Relaxed surfaces of Hg4TeS3 (Pmn21)

Miller indices refer to the conventional cell with roughly a = 8.7 Å, b = 7.5 Å, c = 7.1 Å. A slab's termination, or an adsorbate's site, needn't be the most stable one. Unless it was free, the lattice is the bulk crystal's, which may come from another functional.

A (010) slab (16 Hg, 12 S and 4 Te atoms), relaxed in r2SCAN+rVV10:
32
Lattice="7.0142 0 0 0 8.5337 0 0 0 26.8425" pbc="T T F"
Te 6.428 4.267 6.809
S 6.336 0 7.189
Hg 3.942 4.267 7.878
Hg 4.052 0 8.019
Hg 0.079 2.091 8.388
Hg 0.079 6.442 8.388
S 2.752 2.123 8.56
S 2.752 6.411 8.56
S 6.282 2.125 10.853
S 6.282 6.409 10.853
Hg 3.715 2.224 10.981
Hg 3.715 6.31 10.981
Hg 0.229 4.267 11.867
Hg 6.943 0 12.145
S 2.767 4.267 12.183
Te 2.741 0 12.329
Te 6.248 4.267 14.513
S 6.274 0 14.66
Hg 3.436 4.267 14.698
Hg 3.736 0 14.975
Hg 0.208 2.043 15.862
Hg 0.208 6.491 15.862
S 2.775 2.142 15.99
S 2.775 6.392 15.99
S 6.259 2.144 18.282
S 6.259 6.389 18.282
Hg 3.586 2.176 18.455
Hg 3.586 6.358 18.455
Hg 0.545 4.267 18.823
Hg 0.435 0 18.964
S 2.829 4.267 19.654
Te 2.921 0 20.033
